Relaxed structures from a DFT study of In on Cd's site at the coherent twin boundary on (111) in CdTe (F-43m)

They can include metastable forms and reference structures, such as a clean host or a free molecule. Learned potentials proposed many of the starting structures, and made any amorphous part.

A guest at one site (Cd119InTe120, charge +1), relaxed in r2SCAN:
240
Lattice="13.9106 -8.0313 0 0 16.0625 0 0 0 37.8799" pbc="T T T"
Te 6.964 -4.022 2.82
Te 11.601 -4.02 2.84
Te 4.651 -0.008 2.819
Te 9.284 -0.004 2.82
Te 2.319 4.03 2.819
Te 6.949 4.011 2.839
Te 11.585 4.01 2.82
Te 0 8.041 2.82
Te 4.639 8.041 2.82
Te 9.266 8.027 2.82
Te 13.898 8.024 2.819
Te 2.319 12.055 2.839
Cd 2.319 -1.321 3.719
Cd 0.017 2.668 3.722
Cd 4.622 2.668 3.72
Cd 6.975 -1.35 3.752
Cd 11.602 -1.336 3.764
Cd 9.273 2.668 3.764
Cd 13.904 2.683 3.764
Cd 2.319 6.714 3.752
Cd 6.947 6.695 3.764
Cd 11.574 6.682 3.752
Cd 4.645 10.714 3.764
Cd 9.277 10.699 3.764
Te 9.285 -5.358 6.61
Te 2.319 -1.328 6.618
Te 6.97 -1.347 6.6
Te 11.602 -1.346 6.61
Te 0.011 2.671 6.619
Te 4.628 2.672 6.618
Te 9.263 2.673 6.61
Te 2.319 6.709 6.599
Te 6.947 6.686 6.61
Te 11.579 6.685 6.599
Te 0.003 10.719 6.61
Te 4.636 10.72 6.61
Cd 4.684 -2.684 7.591
Cd 9.287 -2.684 7.577
In 2.32 1.338 7.568
Cd 6.986 1.302 7.592
Cd 11.593 1.339 7.566
Cd 9.263 5.347 7.576
Cd 13.864 5.345 7.593
Cd 0.017 5.399 7.593
Cd 4.621 5.4 7.592
Cd 11.562 9.333 7.593
Cd 2.319 9.384 7.576
Cd 6.956 9.37 7.566
Te 4.65 -2.68 10.419
Te 9.277 -2.678 10.413
Te 2.319 1.339 10.399
Te 6.965 1.33 10.419
Te 11.592 1.339 10.406
Te 0.003 5.367 10.42
Te 4.634 5.368 10.42
Te 9.271 5.353 10.413
Te 13.898 5.351 10.42
Te 2.318 9.374 10.413
Te 6.956 9.37 10.406
Te 11.583 9.361 10.42
Cd 13.867 -5.328 11.366
Cd 6.967 -1.345 11.388
Cd 11.583 -1.33 11.376
Cd 4.681 2.703 11.366
Cd 9.285 2.681 11.375
Cd 13.908 2.666 11.375
Cd 2.318 6.708 11.388
Cd 6.964 6.702 11.375
Cd 11.579 6.686 11.388
Cd 4.64 10.697 11.375
Cd 9.262 10.712 11.376
Cd 2.319 14.673 11.366
Te 2.318 -1.327 14.188
Te 6.96 -1.341 14.211
Te 11.596 -1.338 14.202
Te 0.009 2.672 14.188
Te 4.627 2.672 14.188
Te 9.271 2.674 14.202
Te 13.908 2.681 14.202
Te 2.318 6.7 14.211
Te 6.951 6.693 14.202
Te 11.586 6.69 14.211
Te 4.638 10.713 14.202
Te 9.276 10.705 14.202
Cd 11.596 -4.017 15.149
Cd 6.951 4.014 15.149
Cd 2.318 12.052 15.149
Cd 4.642 -0.003 15.156
Cd 9.279 -0.001 15.163
Cd 13.908 0.007 15.163
Cd 2.318 4.023 15.156
Cd 11.587 4.011 15.163
Cd 4.639 8.038 15.162
Cd 9.267 8.031 15.163
Cd 13.904 8.028 15.156
Cd 6.959 12.043 15.163
Te 6.956 -4.016 17.991
Te 11.596 -4.018 17.98
Te 0 0.001 17.984
Te 4.635 0.001 17.984
Te 9.275 -0.001 17.991
Te 2.318 4.015 17.984
Te 6.95 4.014 17.98
Te 11.59 4.015 17.991
Te -0.001 8.034 17.991
Te 4.636 8.034 17.991
Te 9.271 8.031 17.991
Te 2.318 12.052 17.98
Cd 11.591 -6.693 18.938
Cd 4.637 -2.677 18.938
Cd 9.278 -2.68 18.938
Cd 2.318 1.339 18.939
Cd 6.955 1.338 18.938
Cd 11.591 1.339 18.945
Cd 0 5.355 18.938
Cd 4.636 5.355 18.938
Cd 9.268 5.352 18.938
Cd 2.318 9.376 18.938
Cd 6.955 9.37 18.944
Cd -0.001 13.386 18.938
Te 11.592 -6.693 21.771
Te 4.636 -2.676 21.771
Te 9.275 -2.678 21.771
Te 2.318 1.339 21.771
Te 6.954 1.339 21.771
Te 11.592 1.339 21.776
Te 0 5.354 21.771
Te 4.636 5.354 21.771
Te 9.271 5.353 21.771
Te 2.318 9.372 21.771
Te 6.955 9.37 21.776
Te 0 13.386 21.771
Cd 9.274 -5.354 22.721
Cd 2.318 -1.338 22.72
Cd 6.956 -1.339 22.718
Cd 11.592 -1.339 22.721
Cd 0 2.677 22.72
Cd 4.636 2.677 22.72
Cd 9.272 2.677 22.721
Cd 2.318 6.694 22.718
Cd 6.954 6.692 22.721
Cd 11.59 6.692 22.718
Cd 0 10.71 22.721
Cd 4.636 10.71 22.721
Te 9.274 -5.355 25.558
Te 2.318 -1.338 25.557
Te 6.955 -1.339 25.555
Te 11.592 -1.339 25.558
Te 0.001 2.676 25.557
Te 4.636 2.676 25.557
Te 9.273 2.677 25.558
Te 2.318 6.693 25.555
Te 6.955 6.692 25.558
Te 11.592 6.692 25.555
Te 0 10.709 25.557
Te 4.637 10.709 25.557
Cd 6.956 -4.015 26.505
Cd 11.593 -4.016 26.505
Cd -0.001 -0.001 26.506
Cd 4.637 -0.001 26.505
Cd 9.273 -0.001 26.505
Cd 2.318 4.016 26.506
Cd 6.954 4.015 26.505
Cd 11.592 4.016 26.505
Cd 0 8.031 26.505
Cd 4.636 8.031 26.505
Cd 9.274 8.03 26.505
Cd 2.318 12.047 26.505
Te 6.956 -4.016 29.351
Te 11.593 -4.017 29.351
Te 0 -0.001 29.352
Te 4.638 -0.001 29.352
Te 9.274 -0.001 29.351
Te 2.319 4.016 29.352
Te 6.955 4.015 29.351
Te 11.592 4.016 29.351
Te 0.001 8.031 29.351
Te 4.637 8.031 29.351
Te 9.274 8.03 29.351
Te 2.319 12.047 29.351
Cd 9.275 -5.355 30.29
Cd 2.319 -1.339 30.291
Cd 6.956 -1.339 30.294
Cd 11.593 -1.339 30.29
Cd 0.001 2.676 30.292
Cd 4.637 2.676 30.292
Cd 9.274 2.677 30.29
Cd 2.319 6.693 30.294
Cd 6.956 6.692 30.289
Cd 11.592 6.692 30.294
Cd 0.001 10.708 30.289
Cd 4.637 10.708 30.289
Te 9.275 -5.355 33.134
Te 2.319 -1.339 33.136
Te 6.958 -1.34 33.139
Te 11.593 -1.34 33.134
Te 0 2.677 33.136
Te 4.638 2.677 33.136
Te 9.274 2.677 33.134
Te 2.319 6.694 33.139
Te 6.956 6.692 33.134
Te 11.591 6.691 33.139
Te 0.001 10.708 33.134
Te 4.637 10.708 33.134
Cd 11.592 -6.693 34.071
Cd 4.638 -2.678 34.071
Cd 9.277 -2.679 34.073
Cd 2.319 1.338 34.07
Cd 6.957 1.338 34.071
Cd 11.593 1.338 34.066
Cd 0 5.354 34.071
Cd 4.638 5.354 34.071
Cd 9.272 5.352 34.073
Cd 2.319 9.372 34.073
Cd 6.956 9.369 34.066
Cd 0.001 13.384 34.071
Te 11.59 -6.693 36.921
Te 9.281 -2.681 36.923
Te 2.319 1.338 36.92
Te 6.959 1.338 36.921
Te 11.593 1.338 36.914
Te -0.001 5.356 36.921
Te 4.639 5.356 36.921
Te 9.268 5.35 36.922
Te 2.319 9.377 36.922
Te 6.956 9.369 36.914
Te -0.001 13.382 36.921
Te 4.639 13.382 36.921
Cd 6.96 -4.018 37.85
Cd 4.64 -0.002 37.841
Cd 9.278 -0.003 37.85
Cd 2.319 4.018 37.841
Cd 11.589 4.013 37.849
Cd 0.001 8.036 37.85
Cd 4.637 8.036 37.849
Cd 9.27 8.028 37.85
Cd 13.909 8.029 37.841
Cd 11.598 -4.019 37.863
Cd 6.951 4.012 37.862
Cd 2.319 12.052 37.862

A guest at one site (Cd119InTe120, charge +1), relaxed in r2SCAN:
240
Lattice="13.9106 -8.0313 0 0 16.0625 0 0 0 37.8799" pbc="T T T"
Te 6.956 -4.014 2.826
Te 11.593 -4.018 2.826
Te 4.636 -0.005 2.823
Te 9.275 -0.001 2.825
Te 2.314 4.018 2.823
Te 6.959 4.018 2.824
Te 11.591 4.014 2.826
Te 0.002 8.031 2.826
Te 4.636 8.033 2.825
Te 9.271 8.031 2.827
Te 13.909 8.03 2.825
Te 2.317 12.048 2.827
Cd 4.636 2.677 3.726
Cd 9.273 -5.354 3.76
Cd 2.315 -1.338 3.759
Cd 6.958 -1.337 3.76
Cd 11.594 -1.34 3.756
Cd -0.001 2.674 3.759
Cd 9.274 2.674 3.76
Cd 2.32 6.695 3.76
Cd 6.953 6.695 3.76
Cd 11.59 6.692 3.756
Cd 0 10.708 3.76
Cd 4.637 10.711 3.756
Te 9.273 -5.354 6.611
Te 13.908 -5.355 6.615
Te 6.957 -1.34 6.615
Te 11.592 -1.339 6.606
Te 4.636 2.677 6.59
Te 9.275 2.676 6.615
Te 2.318 6.695 6.615
Te 6.955 6.695 6.615
Te 11.592 6.692 6.606
Te 0 10.708 6.611
Te 4.637 10.708 6.606
Te 2.316 14.723 6.615
Cd 13.907 -2.676 7.545
Cd 2.324 1.342 7.511
Cd 6.949 1.342 7.511
Cd 4.637 5.347 7.51
Cd 9.276 5.356 7.545
Cd 4.637 13.382 7.544
Cd 9.28 -2.679 7.553
Cd 11.597 1.334 7.553
Cd 13.904 5.352 7.552
Cd 2.319 9.376 7.553
Cd 6.954 9.376 7.553
Cd 11.587 9.365 7.552
Te 11.602 -6.691 10.405
Te 9.267 -2.67 10.405
Te 13.898 -2.67 10.398
Te 2.329 1.344 10.414
Te 6.944 1.344 10.414
Te 11.582 1.341 10.405
Te 4.636 5.341 10.414
Te 9.286 5.361 10.398
Te 2.321 9.359 10.405
Te 6.952 9.36 10.405
Te 0.007 13.393 10.405
Te 4.637 13.371 10.398
Cd 9.273 -5.355 11.358
Cd 13.88 -5.319 11.384
Cd 6.941 -1.383 11.384
Cd 11.58 -1.332 11.369
In 4.636 2.676 11.361
Cd 9.304 2.711 11.384
Cd 2.273 6.702 11.384
Cd 7.001 6.701 11.384
Cd 11.604 6.699 11.37
Cd 0 10.708 11.358
Cd 4.636 10.695 11.37
Cd 2.333 14.679 11.384
Te 9.274 -5.354 14.192
Te 13.902 -5.363 14.206
Te 6.968 -1.342 14.206
Te 11.598 -1.342 14.2
Te 4.638 2.677 14.186
Te 9.283 2.668 14.206
Te 2.322 6.705 14.206
Te 6.952 6.706 14.206
Te 11.586 6.69 14.2
Te 0 10.709 14.192
Te 4.637 10.715 14.201
Te 2.306 14.721 14.206
Cd 11.582 -4.014 15.163
Cd 4.637 -0.052 15.154
Cd 9.289 -0.009 15.171
Cd 13.904 0.009 15.163
Cd 2.274 4.041 15.153
Cd 7.002 4.042 15.155
Cd 11.603 4.017 15.163
Cd 4.637 8.05 15.171
Cd 9.281 8.04 15.163
Cd 13.895 8.023 15.17
Cd 2.314 12.037 15.163
Cd 6.96 12.037 15.163
Te 6.957 -4.012 17.99
Te 11.595 -4.019 17.99
Te 4.637 0.011 17.976
Te 9.279 -0.003 17.995
Te 2.328 4.011 17.976
Te 6.946 4.011 17.977
Te 11.59 4.013 17.99
Te 0.004 8.031 17.99
Te 4.637 8.038 17.995
Te 9.27 8.031 17.99
Te 13.906 8.029 17.995
Te 2.317 12.051 17.99
Cd 4.637 -2.672 18.937
Cd 9.278 -2.681 18.95
Cd 2.312 1.336 18.944
Cd 6.962 1.335 18.944
Cd 11.598 1.337 18.95
Cd 0.004 5.352 18.937
Cd 4.637 5.362 18.944
Cd 9.27 5.352 18.937
Cd 13.907 5.351 18.95
Cd 2.318 9.376 18.95
Cd 6.957 9.376 18.95
Cd 11.587 9.368 18.949
Te 11.591 -6.694 21.778
Te 4.637 -2.672 21.768
Te 9.276 -2.678 21.778
Te 2.319 1.339 21.771
Te 6.955 1.339 21.772
Te 11.594 1.338 21.778
Te 0.005 5.352 21.768
Te 4.637 5.354 21.772
Te 9.27 5.352 21.768
Te 2.319 9.372 21.778
Te 6.955 9.372 21.778
Te -0.001 13.385 21.778
Cd 9.274 -5.354 22.731
Cd 2.318 -1.338 22.725
Cd 6.956 -1.338 22.725
Cd 11.597 -1.341 22.725
Cd 0 2.677 22.725
Cd 4.637 2.677 22.726
Cd 9.274 2.677 22.725
Cd 2.319 6.694 22.725
Cd 6.955 6.694 22.725
Cd 11.588 6.69 22.725
Cd 0 10.709 22.731
Cd 4.637 10.714 22.725
Te 9.274 -5.354 25.562
Te 2.319 -1.338 25.558
Te 6.955 -1.338 25.558
Te 11.594 -1.34 25.558
Te 0.001 2.677 25.558
Te 4.637 2.677 25.558
Te 9.273 2.677 25.558
Te 2.319 6.692 25.558
Te 6.955 6.692 25.558
Te 11.59 6.692 25.558
Te 0 10.708 25.562
Te 4.637 10.711 25.558
Cd 6.955 -4.015 26.512
Cd 11.593 -4.016 26.512
Cd -0.001 -0.001 26.509
Cd 4.637 0 26.511
Cd 9.275 -0.001 26.509
Cd 2.319 4.016 26.511
Cd 6.955 4.016 26.511
Cd 11.591 4.015 26.512
Cd 0.001 8.03 26.512
Cd 4.637 8.033 26.509
Cd 9.273 8.03 26.512
Cd 2.319 12.048 26.512
Te 6.955 -4.015 29.353
Te 11.593 -4.016 29.353
Te 0 0 29.351
Te 4.637 0 29.352
Te 9.274 0 29.351
Te 2.319 4.015 29.352
Te 6.955 4.015 29.352
Te 11.592 4.015 29.353
Te 0 8.031 29.353
Te 4.637 8.031 29.351
Te 9.274 8.031 29.353
Te 2.319 12.047 29.353
Cd 9.274 -5.354 30.297
Cd 2.318 -1.338 30.297
Cd 6.956 -1.338 30.297
Cd 11.592 -1.339 30.296
Cd 0 2.676 30.296
Cd 4.637 2.677 30.296
Cd 9.274 2.676 30.296
Cd 2.319 6.693 30.296
Cd 6.955 6.693 30.297
Cd 11.592 6.693 30.296
Cd 0 10.708 30.297
Cd 4.637 10.708 30.296
Te 9.274 -5.354 33.137
Te 2.318 -1.339 33.137
Te 6.955 -1.339 33.137
Te 11.592 -1.339 33.136
Te 0 2.677 33.137
Te 4.637 2.677 33.136
Te 9.274 2.677 33.137
Te 2.319 6.693 33.137
Te 6.955 6.693 33.137
Te 11.592 6.693 33.136
Te 0 10.708 33.137
Te 4.637 10.708 33.136
Cd 11.592 -6.693 34.076
Cd 4.637 -2.678 34.075
Cd 9.274 -2.677 34.076
Cd 2.318 1.338 34.076
Cd 6.955 1.338 34.076
Cd 11.592 1.338 34.076
Cd 0 5.354 34.075
Cd 4.637 5.354 34.076
Cd 9.274 5.354 34.075
Cd 2.318 9.37 34.076
Cd 6.955 9.37 34.076
Cd 0 13.385 34.076
Te 11.591 -6.693 36.921
Te 9.274 -2.678 36.921
Te 13.909 -2.677 36.92
Te 2.318 1.338 36.921
Te 6.955 1.338 36.921
Te 11.593 1.338 36.921
Te 4.637 5.354 36.921
Te 9.275 5.355 36.92
Te 2.318 9.371 36.921
Te 6.955 9.37 36.921
Te -0.001 13.385 36.921
Te 4.637 13.384 36.92
Cd 6.956 -4.015 37.857
Cd 11.593 -4.017 37.857
Cd -0.001 0 37.855
Cd 4.637 -0.002 37.853
Cd 9.274 0 37.855
Cd 2.317 4.016 37.853
Cd 6.957 4.016 37.853
Cd 11.591 4.014 37.857
Cd 0.001 8.031 37.857
Cd 4.637 8.031 37.855
Cd 9.272 8.031 37.857
Cd 2.317 12.048 37.857

A guest at one site (Cd119InTe120, charge +1), relaxed in r2SCAN:
240
Lattice="13.9106 -8.0313 0 0 16.0625 0 0 0 37.8799" pbc="T T T"
Te 6.955 -4.006 2.824
Te 11.603 -4.02 2.823
Te 4.637 0.01 2.833
Te 9.288 -0.008 2.814
Te 2.329 4.009 2.832
Te 6.947 4.01 2.832
Te 11.584 4.011 2.823
Te 0.009 8.024 2.823
Te 4.637 8.046 2.814
Te 9.266 8.024 2.823
Te 13.898 8.024 2.814
Te 2.321 12.056 2.823
Cd 9.275 -5.355 3.777
Cd 13.88 -5.391 3.802
Cd 7.002 -1.347 3.8
Cd 11.606 -1.347 3.784
Cd 9.306 2.641 3.801
In 4.638 2.677 3.78
Cd 2.335 6.736 3.801
Cd 6.94 6.738 3.801
Cd 11.581 6.685 3.784
Cd 0.001 10.707 3.777
Cd 4.638 10.723 3.784
Cd 2.271 14.714 3.802
Te 9.274 -5.354 6.611
Te 13.902 -5.345 6.623
Te 6.953 -1.351 6.622
Te 11.587 -1.336 6.615
Te 4.638 2.677 6.606
Te 9.283 2.686 6.623
Te 2.307 6.696 6.623
Te 6.968 6.696 6.623
Te 11.598 6.696 6.615
Te 0.001 10.709 6.611
Te 4.637 10.703 6.616
Te 2.322 14.712 6.623
Cd 9.282 -2.685 7.585
Cd 13.895 -2.668 7.591
Cd 2.273 1.313 7.576
Cd 7.002 1.312 7.576
Cd 11.603 1.336 7.584
Cd 13.903 5.346 7.585
Cd 4.637 5.407 7.576
Cd 9.29 5.363 7.591
Cd 2.316 9.381 7.585
Cd 6.959 9.381 7.585
Cd 11.582 9.367 7.585
Cd 4.638 13.368 7.591
Te 11.591 -6.692 10.416
Te 4.636 -2.678 10.42
Te 9.273 -2.677 10.416
Te 13.909 -2.676 10.42
Te 2.324 1.343 10.403
Te 6.948 1.343 10.403
Te 11.592 1.339 10.416
Te 4.636 5.348 10.403
Te 9.274 5.355 10.42
Te 2.318 9.371 10.416
Te 6.954 9.371 10.416
Te -0.001 13.386 10.417
Cd 9.273 -5.354 11.375
Cd 2.317 -1.337 11.368
Cd 6.955 -1.338 11.368
Cd 11.59 -1.337 11.376
Cd -0.001 2.677 11.368
Cd 4.636 2.678 11.379
Cd 9.273 2.677 11.368
Cd 2.319 6.694 11.368
Cd 6.953 6.694 11.368
Cd 11.593 6.694 11.376
Cd -0.001 10.709 11.375
Cd 4.636 10.707 11.376
Te 9.273 -5.353 14.203
Te 2.317 -1.335 14.198
Te 6.955 -1.335 14.198
Te 11.592 -1.338 14.204
Te 0.001 2.676 14.197
Te 4.636 2.678 14.202
Te 9.271 2.676 14.197
Te 2.32 6.693 14.197
Te 6.952 6.693 14.197
Te 11.59 6.693 14.204
Te -0.001 10.709 14.203
Te 4.636 10.711 14.204
Cd 13.909 -8.031 15.155
Cd 6.955 -4.012 15.152
Cd 11.593 -4.016 15.152
Cd 4.636 -0.001 15.153
Cd 9.274 0.001 15.155
Cd 2.315 4.018 15.153
Cd 6.956 4.018 15.153
Cd 11.589 4.015 15.152
Cd 0.002 8.032 15.152
Cd 4.636 8.033 15.155
Cd 9.27 8.032 15.152
Cd 2.317 12.05 15.152
Te 6.954 -4.013 17.986
Te 11.592 -4.015 17.985
Te -0.001 0.001 17.987
Te 4.636 0.001 17.985
Te 9.273 0.001 17.987
Te 2.318 4.017 17.985
Te 6.954 4.017 17.985
Te 11.59 4.016 17.985
Te 0 8.032 17.985
Te 4.636 8.032 17.987
Te 9.272 8.032 17.985
Te 2.317 12.049 17.986
Cd 11.59 -6.692 18.934
Cd 4.636 -2.676 18.935
Cd 9.274 -2.677 18.934
Cd 2.317 1.34 18.934
Cd 6.954 1.34 18.934
Cd 11.592 1.339 18.934
Cd -0.001 5.355 18.935
Cd 4.636 5.355 18.934
Cd 9.273 5.355 18.935
Cd 13.909 5.355 18.934
Cd 2.317 9.372 18.934
Cd 6.954 9.372 18.934
Te 11.592 -6.692 21.771
Te 4.636 -2.676 21.772
Te 9.273 -2.677 21.771
Te 2.318 1.339 21.771
Te 6.955 1.339 21.771
Te 11.592 1.339 21.771
Te 0 5.355 21.772
Te 4.636 5.355 21.771
Te 9.273 5.355 21.772
Te 2.318 9.371 21.771
Te 6.955 9.371 21.771
Te -0.001 13.386 21.771
Cd 9.273 -5.354 22.715
Cd 2.318 -1.338 22.715
Cd 6.955 -1.338 22.715
Cd 11.592 -1.338 22.714
Cd -0.001 2.677 22.715
Cd 4.636 2.678 22.715
Cd 9.273 2.677 22.715
Cd 2.318 6.693 22.715
Cd 6.954 6.694 22.715
Cd 11.592 6.693 22.714
Cd 0 10.709 22.714
Cd 4.636 10.709 22.714
Te 9.274 -5.354 25.555
Te 2.318 -1.338 25.556
Te 6.956 -1.338 25.556
Te 11.592 -1.339 25.555
Te 0.001 2.676 25.556
Te 4.637 2.677 25.556
Te 9.274 2.676 25.556
Te 2.32 6.693 25.556
Te 6.955 6.693 25.556
Te 11.593 6.693 25.555
Te 0 10.708 25.555
Te 4.637 10.708 25.555
Cd 6.955 -4.016 26.498
Cd 11.593 -4.016 26.498
Cd 0 -0.001 26.502
Cd 4.637 -0.001 26.499
Cd 9.274 -0.001 26.502
Cd 2.318 4.015 26.499
Cd 6.956 4.015 26.499
Cd 11.592 4.015 26.498
Cd 0 8.03 26.498
Cd 4.637 8.031 26.502
Cd 9.274 8.03 26.498
Cd 2.319 12.047 26.498
Te 6.956 -4.016 29.348
Te 11.594 -4.016 29.348
Te 4.638 -0.001 29.35
Te 2.319 4.015 29.35
Te 6.957 4.015 29.35
Te 11.592 4.015 29.348
Te 0.001 8.03 29.348
Te 9.274 8.03 29.348
Te 2.32 12.047 29.348
Te 9.276 -0.002 29.353
Te 4.638 8.033 29.353
Te -0.001 16.061 29.353
Cd 9.275 -5.355 30.281
Cd 2.319 -1.34 30.285
Cd 6.956 -1.34 30.285
Cd 11.596 -1.341 30.287
Cd 0.001 2.677 30.285
Cd 4.638 2.676 30.283
Cd 9.275 2.677 30.285
Cd 2.319 6.692 30.285
Cd 6.957 6.692 30.285
Cd 11.59 6.69 30.288
Cd 0.001 10.708 30.281
Cd 4.638 10.711 30.288
Te 9.275 -5.355 33.128
Te 13.909 -5.355 33.134
Te 6.957 -1.342 33.134
Te 11.6 -1.343 33.136
Te 4.638 2.676 33.133
Te 9.278 2.677 33.134
Te 2.318 6.694 33.134
Te 6.958 6.694 33.134
Te 11.587 6.688 33.136
Te 0.001 10.707 33.128
Te 4.638 10.715 33.136
Te 2.318 14.72 33.134
Cd 4.638 -2.672 34.077
Cd 9.279 -2.68 34.063
Cd 2.317 1.336 34.054
Cd 6.959 1.336 34.054
Cd 11.597 1.335 34.063
Cd 0.006 5.35 34.076
Cd 4.638 5.356 34.054
Cd 9.27 5.35 34.077
Cd 13.908 5.351 34.063
Cd 2.32 9.373 34.063
Cd 6.956 9.373 34.063
Cd 11.59 9.366 34.063
Te 4.638 -2.669 36.933
Te 9.282 -2.683 36.913
Te 2.308 1.33 36.912
Te 6.969 1.33 36.912
Te 11.602 1.334 36.913
Te 0.009 5.349 36.933
Te 9.267 5.349 36.933
Te 13.904 5.348 36.913
Te 4.638 5.368 36.912
Te 2.319 9.378 36.913
Te 6.958 9.378 36.913
Te 11.585 9.365 36.913
Cd 4.639 0.018 37.817
Cd 9.293 -0.011 37.846
Cd 2.336 4.005 37.814
Cd 6.94 4.005 37.815
Cd 13.894 8.02 37.845
Cd 4.638 8.051 37.846
Cd 6.963 -4.01 37.857
Cd 11.595 -4.025 37.856
Cd 11.591 4.006 37.857
Cd 0.01 8.033 37.857
Cd 9.266 8.033 37.857
Cd 2.313 12.052 37.857
